Relaxed crystal structures

Sr2CuNi2V3O12 (C2/c), relaxed in r2SCAN+U:
{"group": "I2/a", "cell": {"a": 12.791, "b": 12.792, "c": 12.273, "beta": 90.53}, "sites": [["Sr", "8f", 0.1199, -0.0043, 0.251], ["Sr", "4e", 0.25, 0.1287, 0], ["Sr", "4e", 0.25, 0.6313, 0], ["Cu", "8f", 0.0467, 0.2029, 0.1255], ["Ni", "4a", 0, 0, 0], ["Ni", "4b", 0, 0.5, 0], ["Ni", "4c", 0.25, 0.75, 0.25], ["Ni", "4d", 0.25, 0.25, 0.25], ["V", "8f", 0.3707, 0.0027, 0.2513], ["V", "8f", -0.0032, 0.2476, 0.3749], ["V", "4e", 0.25, 0.38, 0], ["V", "4e", 0.25, 0.8787, 0], ["O", "8f", 0.9545, 0.0379, 0.152], ["O", "8f", 0.5458, 0.9517, 0.6515], ["O", "8f", 0.2043, 0.7043, 0.4023], ["O", "8f", 0.2901, 0.2957, 0.9012], ["O", "8f", 0.1537, 0.9633, 0.0468], ["O", "8f", 0.3472, 0.0368, 0.5475], ["O", "8f", 0.2876, 0.9049, 0.2971], ["O", "8f", 0.2139, 0.0982, 0.7973], ["O", "8f", 0.0454, 0.1619, 0.9738], ["O", "8f", 0.4521, 0.854, 0.4486], ["O", "8f", 0.1024, 0.7994, 0.1992], ["O", "8f", 0.4105, 0.2062, 0.7235]]}

Sr2LaCuNi2Mo2O12 (P21), relaxed in r2SCAN+U:
{"group": "P2_1", "cell": {"a": 5.566, "b": 5.569, "c": 15.957, "beta": 90.19}, "sites": [["Cu", "2a", 0.9869, 0.222, 0.0221], ["O", "2a", 0.2187, 0.9818, 0.0026], ["Mo", "2a", 0.2625, -0.0123, 0.1246], ["Ni", "2a", 0.7374, 0.5009, 0.1292], ["O", "2a", 0.4779, 0.2356, 0.1265], ["O", "2a", -0.0023, 0.765, 0.1511], ["O", "2a", 0.4851, 0.7514, 0.1261], ["O", "2a", 0.9928, 0.2352, 0.1513], ["La", "2a", 0.749, 0.9953, 0.2459], ["Sr", "2a", 0.241, 0.489, 0.2472], ["O", "2a", 0.3094, -0.0059, 0.2511], ["O", "2a", 0.6956, 0.5057, 0.2586], ["Ni", "2a", 0.2467, 0.0005, 0.3757], ["Mo", "2a", 0.7446, 0.5028, 0.3773], ["O", "2a", 0.4826, 0.2841, 0.3898], ["O", "2a", 0.009, 0.7167, 0.3637], ["O", "2a", 0.5331, 0.7673, 0.3903], ["O", "2a", 0.9559, 0.2276, 0.3617], ["Sr", "2a", 0.7482, 0.0206, 0.5002], ["O", "2a", 0.8014, 0.4925, 0.4954]]}

Sr2LaCuNi2Te2O12 (P21), relaxed in r2SCAN+U:
{"group": "P2_1", "cell": {"a": 5.574, "b": 5.558, "c": 16.406, "beta": 88.99}, "sites": [["Cu", "2a", 1.0001, 0.2454, 0.0003], ["O", "2a", 0.2202, 0.9951, 0.0169], ["Te", "2a", 0.2752, -0.0064, 0.1349], ["Ni", "2a", 0.7638, 0.4942, 0.1266], ["O", "2a", 0.5232, 0.2268, 0.1393], ["O", "2a", 0.02, 0.7586, 0.1533], ["O", "2a", 0.5093, 0.7481, 0.139], ["O", "2a", 1.0269, 0.2355, 0.1528], ["La", "2a", 0.7581, 0.9914, 0.2481], ["Sr", "2a", 0.2658, 0.4917, 0.2503], ["O", "2a", 0.3031, -0.0039, 0.2549], ["O", "2a", 0.7266, 0.5026, 0.2619], ["Ni", "2a", 0.2546, 0.0007, 0.3782], ["Te", "2a", 0.7578, 0.5002, 0.378], ["O", "2a", 0.4814, 0.295, 0.3889], ["O", "2a", 0.034, 0.7034, 0.3675], ["O", "2a", 0.5562, 0.7806, 0.3864], ["O", "2a", 0.9551, 0.2159, 0.3665], ["Sr", "2a", 0.7464, 0.0198, 0.5002], ["O", "2a", 0.7938, 0.4955, 0.4947]]}

Sr2CuNi2GaTe2O12 (P-1), relaxed in r2SCAN+U:
{"group": "P-1", "cell": {"a": 5.269, "b": 5.269, "c": 22.48, "alpha": 96.33, "beta": 82.82, "gamma": 120.17}, "sites": [["Cu", "2i", 0.3442, 0.6557, 0], ["O", "2i", 0.3033, 0.675, 0.0826], ["O", "2i", 0.6196, 0.3587, 0.0826], ["O", "2i", 0.93, 0.9859, 0.083], ["Te", "2i", 0.6067, 0.6936, 0.1296], ["Ni", "2i", 0.9338, 0.3511, 0.1282], ["Ni", "2i", 0.2652, 0.0197, 0.1281], ["O", "2i", 0.8932, 0.7025, 0.1773], ["O", "2i", 0.5835, 0.0115, 0.1774], ["O", "2i", 0.2707, 0.3875, 0.1744], ["Sr", "2i", 0.9311, 0.1039, 0.2599], ["O", "2i", 0.2716, 0.136, 0.3338], ["O", "2i", 0.8856, 0.4795, 0.3338], ["O", "2i", 0.543, 0.7504, 0.3338], ["Ga", "2i", 0.2175, 0.7998, 0.375], ["Te", "2i", 0.5482, 0.4682, 0.3806], ["O", "2i", 0.4412, 0.1501, 0.4328], ["O", "2i", 0.86, 0.7282, 0.4328], ["O", "2i", 0.2817, 0.5684, 0.4328], ["Sr", "2i", 0.8449, 0.1584, 0.471]]}

LiSr2CuGa2Te2O12 (P-1), relaxed in r2SCAN+U:
{"group": "P-1", "cell": {"a": 5.234, "b": 5.241, "c": 22.113, "alpha": 89.04, "beta": 87.38, "gamma": 119.98}, "sites": [["Cu", "2i", 0.3867, 0.6875, -0.0001], ["O", "2i", 0.3291, 0.6251, 0.0828], ["O", "2i", 0.6009, 0.2722, 0.0832], ["O", "2i", 0.9496, 0.8903, 0.0848], ["Te", "2i", 0.6179, 0.5929, 0.1335], ["Li", "2i", 0.9577, 0.2532, 0.0984], ["Ga", "2i", 0.2709, -0.081, 0.1339], ["O", "2i", 0.9193, 0.599, 0.1807], ["O", "2i", 0.564, -0.1265, 0.1789], ["O", "2i", 0.3002, 0.2565, 0.1778], ["Sr", "2i", 0.9072, 0.2222, 0.256], ["O", "2i", 0.2544, 0.2185, 0.3317], ["O", "2i", 0.8708, 0.5593, 0.332], ["O", "2i", 0.5295, 0.8348, 0.3318], ["Ga", "2i", 0.2055, 0.8619, 0.3735], ["Te", "2i", 0.5369, 0.5271, 0.3791], ["O", "2i", 0.4335, 0.183, 0.4319], ["O", "2i", 0.8532, 0.7608, 0.4319], ["O", "2i", 0.2755, 0.6026, 0.4319], ["Sr", "2i", 0.8425, 0.1734, 0.4706]]}

NaSr4CuNi4Ga2Te4O24 (P-1), relaxed in r2SCAN+U:
{"group": "P-1", "cell": {"a": 5.249, "b": 5.256, "c": 44.836, "alpha": 88.24, "beta": 90.85, "gamma": 119.88}, "sites": [["Cu", "2i", 0.3434, 0.6581, -0.0005], ["O", "2i", 0.3164, 0.6637, 0.0402], ["O", "2i", 0.5913, 0.3156, 0.0409], ["O", "2i", 0.9311, 0.9277, 0.0406], ["Te", "2i", 0.6194, 0.6387, 0.0641], ["Ga", "2i", 0.2727, 0.9674, 0.0606], ["O", "2i", 0.9409, 0.7002, 0.0906], ["O", "2i", 0.5336, 0.8825, 0.089], ["O", "2i", 0.3561, 0.2982, 0.0888], ["Sr", "2i", 0.944, 0.2833, 0.1118], ["Na", "2i", 0.2847, 0.9451, 0.1261], ["O", "2i", 0.6068, 0.2921, 0.1608], ["O", "2i", 0.2904, 0.6075, 0.1609], ["O", "2i", -0.0109, 0.9933, 0.1607], ["Te", "2i", 0.2974, 0.2944, 0.1847], ["Ni", "2i", 0.6296, 0.9562, 0.1846], ["Ni", "2i", 0.9631, 0.6266, 0.1844], ["O", "2i", -0.0183, 0.2864, 0.2076], ["O", "2i", 0.3013, 0.9802, 0.2082], ["O", "2i", 0.6101, 0.5945, 0.2079], ["Sr", "2i", 0.6717, 0.2731, 0.2504], ["O", "2i", 0.3614, 0.2621, 0.2921], ["O", "2i", 0.0395, 0.5691, 0.2914], ["O", "2i", 0.7361, 0.959, 0.291], ["Te", "2i", 0.0476, 0.2576, 0.3152], ["Ni", "2i", 0.3751, 0.9211, 0.3151], ["Ni", "2i", 0.713, 0.5905, 0.3152], ["O", "2i", 0.7344, 0.2442, 0.339], ["O", "2i", 0.0393, 0.9377, 0.3387], ["O", "2i", 0.3613, 0.5671, 0.338], ["Sr", "2i", 0.6677, 0.8646, 0.3809], ["O", "2i", 0.2958, 0.8416, 0.4171], ["O", "2i", 0.681, 0.4969, 0.417], ["O", "2i", 0.0264, 0.2273, 0.4171], ["Ga", "2i", 0.3343, 0.1828, 0.4378], ["Te", "2i", 0.001, 0.5157, 0.4405], ["O", "2i", 0.0873, 0.8414, 0.4664], ["O", "2i", 0.6681, 0.2627, 0.4664], ["O", "2i", 0.2471, 0.4222, 0.4664], ["Sr", "2i", 0.6666, 0.8367, 0.4856]]}

SrCuGaTeO6 (P-1), relaxed in r2SCAN+U:
{"group": "P-1", "cell": {"a": 5.304, "b": 5.323, "c": 11.006, "alpha": 84.44, "beta": 87.81, "gamma": 119.9}, "sites": [["Cu", "2i", 0.3347, 0.65, -0.002], ["O", "2i", 0.2835, 0.6299, 0.1655], ["O", "2i", 0.5669, 0.2887, 0.1681], ["O", "2i", 0.9001, 0.9034, 0.1681], ["Te", "2i", 0.5665, 0.5853, 0.2628], ["Ga", "2i", 0.2238, 0.9176, 0.2488], ["O", "2i", 0.8653, 0.6365, 0.3722], ["O", "2i", 0.4368, 0.7857, 0.3656], ["O", "2i", 0.2962, 0.2159, 0.365], ["Sr", "2i", 0.8501, 0.1881, 0.4339]]}

Sr6LaCuNi4Te4O24 (P-1), relaxed in r2SCAN+U:
{"group": "P-1", "cell": {"a": 5.574, "b": 5.562, "c": 32.405, "alpha": 89.56, "beta": 89.43, "gamma": 89.85}, "sites": [["Cu", "1a", 0, 0, 0], ["Cu", "1c", 0, 0.5, 0], ["O", "2i", 0.2216, 0.7503, 0.0084], ["Te", "2i", 0.2761, 0.7442, 0.0683], ["Ni", "2i", 0.7653, 0.2442, 0.064], ["O", "2i", 0.5236, 0.9782, 0.0716], ["O", "2i", 0.0217, 0.5092, 0.0766], ["O", "2i", 0.512, 0.4995, 0.0702], ["O", "2i", 0.0288, 0.986, 0.0774], ["La", "2i", 0.7618, 0.7384, 0.1255], ["Sr", "2i", 0.2701, 0.2414, 0.1267], ["O", "2i", 0.3016, 0.7375, 0.129], ["O", "2i", 0.7413, 0.257, 0.1324], ["Ni", "2i", 0.2636, 0.7444, 0.1914], ["Te", "2i", 0.7642, 0.2434, 0.1913], ["O", "2i", 0.4836, 0.045, 0.1941], ["O", "2i", 0.0455, 0.4418, 0.1889], ["O", "2i", 0.5681, 0.5286, 0.1949], ["O", "2i", 0.9578, 0.9561, 0.1862], ["Sr", "2i", 0.7627, 0.7466, 0.2534], ["Sr", "2i", 0.2595, 0.2461, 0.2531], ["O", "2i", 0.7906, 0.2315, 0.2506], ["O", "2i", 0.2336, 0.7592, 0.2557], ["Te", "2i", 0.2583, 0.747, 0.3149], ["Ni", "2i", 0.7587, 0.2469, 0.3149], ["O", "2i", 0.9818, 0.542, 0.3171], ["O", "2i", 0.535, 0.9521, 0.3127], ["O", "2i", 0.0534, 0.0238, 0.3192], ["O", "2i", 0.4639, 0.4704, 0.3105], ["O", "2i", 0.2827, 0.7339, 0.3741], ["Sr", "2i", 0.7537, 0.7474, 0.3764], ["Sr", "2i", 0.2574, 0.2487, 0.3767], ["O", "2i", 0.729, 0.2621, 0.3791], ["Te", "2i", 0.7528, 0.249, 0.4383], ["Ni", "2i", 0.2528, 0.749, 0.4383], ["O", "2i", 0.4754, 0.0448, 0.4403], ["O", "2i", 0.0301, 0.4532, 0.4363], ["O", "2i", 0.5484, 0.5263, 0.4426], ["O", "2i", 0.9573, 0.9717, 0.434], ["O", "2i", 0.7764, 0.2358, 0.4975], ["Sr", "2i", 0.7519, 0.7506, 0.5002]]}
